Relaxed surfaces of Ni4GaGe (Pmn21)

Miller indices refer to the conventional cell with roughly a = 3.9 Å, b = 5.0 Å, c = 7.2 Å. A slab's termination, or an adsorbate's site, needn't be the most stable one. Unless it was free, the lattice is the bulk crystal's, which may come from another functional.

A (120) slab (10 Ga, 10 Ge and 40 Ni atoms), relaxed in r2SCAN:
60
Lattice="7.2735 0 0 0 9.0485 0 0 0 22.9253" pbc="T T F"
Ga 0.775 0.057 6.894
Ge 2.844 4.567 6.982
Ni 2.04 2.306 7.158
Ni 1.578 6.795 7.152
Ni 0.497 4.407 7.278
Ni 3.121 8.899 7.296
Ga 4.468 1.839 7.367
Ge 6.446 6.373 7.401
Ni 4.075 6.522 7.523
Ni 6.838 2.015 7.552
Ni 5.225 4.166 7.57
Ni 5.673 8.672 7.59
Ni 1.62 0.878 9.121
Ni 3.208 3.043 9.194
Ga 0.808 3.165 9.205
Ni 2.02 5.408 9.155
Ni 0.435 7.603 9.174
Ge 2.846 7.655 9.193
Ni 4.142 0.631 9.525
Ni 6.76 5.186 9.494
Ge 6.518 0.553 9.601
Ga 4.389 5.06 9.637
Ni 5.672 2.828 9.657
Ni 5.244 7.333 9.656
Ge 2.882 1.779 11.181
Ni 1.641 4.05 11.246
Ga 0.761 6.31 11.174
Ni 2.025 8.58 11.21
Ni 0.495 1.715 11.292
Ni 3.147 6.209 11.346
Ni 4.131 3.74 11.634
Ni 6.783 8.294 11.58
Ni 5.277 1.405 11.679
Ge 6.519 3.676 11.744
Ni 5.661 5.923 11.715
Ga 4.398 8.193 11.751
Ga 0.752 0.395 13.288
Ni 2.035 2.627 13.269
Ge 2.882 4.902 13.324
Ni 1.608 7.17 13.269
Ni 3.123 0.268 13.432
Ni 0.505 4.824 13.401
Ga 4.445 2.29 13.72
Ni 6.845 2.411 13.731
Ge 6.483 6.848 13.732
Ni 5.657 0.047 13.771
Ni 5.257 4.577 13.804
Ni 4.071 6.9 13.751
Ni 2.036 5.831 15.336
Ni 1.588 1.288 15.356
Ni 3.201 3.44 15.373
Ni 0.438 7.981 15.402
Ge 2.81 8.13 15.524
Ni 4.133 1.048 15.647
Ga 0.831 3.615 15.558
Ni 6.758 5.604 15.629
Ni 5.677 3.149 15.767
Ni 5.214 7.708 15.773
Ge 6.481 0.887 15.943
Ga 4.411 5.398 16.031

A (103) slab (10 Ga, 10 Ge and 40 Ni atoms), relaxed in r2SCAN with the first 12 atoms held:
60
Lattice="5.0047 0 0 0 13.445 0 0 0 22.5243" pbc="T T F"
Ni 0.958 1.244 11.068
Ge 4.713 3.507 11.103
Ni 0.394 5.771 11.138
Ni 4.046 7.966 11.068
Ge 0.292 10.23 11.103
Ni 4.61 12.493 11.138
Ni 2.049 3.68 11.372
Ga 2.764 5.946 11.411
Ni 2.956 10.402 11.372
Ga 2.241 12.669 11.411
Ni 3.466 1.493 11.456
Ni 1.539 8.216 11.456
Ge 0.361 3.076 6.983
Ge 4.644 9.799 6.983
Ga 2.206 5.583 7.124
Ga 2.799 12.306 7.124
Ni 4.056 0.911 7.2
Ni 4.609 5.343 7.179
Ni 0.948 7.633 7.2
Ni 0.395 12.065 7.179
Ni 2.939 3.261 7.298
Ni 2.065 9.983 7.298
Ni 1.579 1.063 7.386
Ni 3.426 7.786 7.386
Ni 0.997 4.425 9.047
Ni 4.008 11.148 9.047
Ni 4.593 2.255 9.142
Ge 4.692 6.699 9.084
Ni 0.412 8.978 9.142
Ge 0.312 13.422 9.084
Ni 2.944 0.079 9.318
Ni 2.061 6.802 9.318
Ga 2.215 2.372 9.357
Ni 3.469 4.636 9.382
Ga 2.79 9.095 9.357
Ni 1.536 11.359 9.382
Ni 4.043 4.809 13.129
Ni 0.961 11.532 13.129
Ge 4.679 0.356 13.159
Ni 0.391 2.635 13.174
Ge 0.326 7.078 13.159
Ni 4.613 9.358 13.174
Ni 2.026 0.484 13.394
Ga 2.779 2.764 13.422
Ni 2.979 7.207 13.394
Ga 2.226 9.486 13.422
Ni 1.513 5.038 13.5
Ni 3.492 11.761 13.5
Ni 4.076 1.679 15.122
Ni 0.929 8.401 15.122
Ni 4.62 6.178 15.188
Ni 0.385 12.901 15.188
Ni 1.549 1.864 15.343
Ge 0.295 3.864 15.341
Ni 3.456 8.587 15.343
Ge 4.71 10.586 15.341
Ni 2.927 4.104 15.357
Ni 2.077 10.827 15.357
Ga 2.193 6.411 15.593
Ga 2.812 13.134 15.593

A (010) slab (6 Ga, 6 Ge and 24 Ni atoms), relaxed in r2SCAN with the first 14 atoms held:
36
Lattice="3.7692 0 0 0 7.2735 0 0 0 28.4137" pbc="T T F"
Ni 1.885 2.044 11.414
Ni 0 5.22 11.995
Ni 0 0.471 12.505
Ga 0 2.848 12.696
Ga 1.885 6.485 13.22
Ni 1.885 4.108 13.412
Ni 1.885 1.583 13.921
Ni 0 5.681 14.502
Ni 0 3.173 15.066
Ge 0 0.79 15.169
Ge 1.885 4.427 15.752
Ni 1.885 6.81 15.855
Ni 1.885 2.044 16.419
Ni 0 5.22 16.999
Ni 0 5.086 7.229
Ga 0 2.764 7.606
Ni 0 0.423 7.879
Ga 1.885 6.38 7.865
Ni 1.885 4.047 8.463
Ni 1.885 1.64 8.889
Ni 0 5.68 9.506
Ni 0 3.166 10.067
Ge 0 0.786 10.194
Ge 1.885 4.431 10.761
Ni 1.885 6.8 10.855
Ni 0 0.48 17.488
Ga 0 2.834 17.697
Ga 1.885 6.517 18.217
Ni 1.885 4.126 18.395
Ni 1.885 1.591 18.917
Ni 0 5.676 19.545
Ni 0 3.263 20.004
Ge 0 0.946 20.623
Ni 1.885 6.905 20.587
Ge 1.885 4.543 20.76
Ni 1.885 2.237 21.221

A (011) slab (6 Ga, 6 Ge and 24 Ni atoms), relaxed in r2SCAN with the first 14 atoms held:
36
Lattice="3.7692 0 0 0 8.829 0 0 0 25.6386" pbc="T T F"
Ga 1.885 6.591 10.403
Ge 0 0.168 11.113
Ni 1.885 1.909 11.432
Ni 1.885 4.742 11.908
Ni 0 6.656 11.915
Ga 0 3.298 12.033
Ni 1.885 8.352 12.389
Ni 0 1.231 13.222
Ge 1.885 6.331 13.655
Ni 1.885 2.95 13.759
Ni 0 4.909 13.801
Ni 0 7.691 14.234
Ga 1.885 0.599 14.526
Ge 0 3.004 15.236
Ge 0 6.079 7.12
Ni 1.885 7.736 7.497
Ga 0 0.468 7.628
Ni 1.885 1.859 7.822
Ni 0 3.774 7.892
Ni 1.885 5.467 8.335
Ni 0 7.313 9.163
Ge 1.885 3.441 9.492
Ni 1.885 0.152 9.601
Ni 0 1.974 9.621
Ni 0 4.869 10.132
Ni 1.885 4.732 15.547
Ni 0 0.649 16.021
Ni 1.885 7.675 16.108
Ga 0 6.183 16.212
Ni 1.885 2.292 16.464
Ni 0 4.09 17.314
Ni 1.885 5.828 17.77
Ni 0 7.845 17.877
Ge 1.885 0.35 18.03
Ni 0 1.803 18.162
Ga 1.885 3.486 18.575
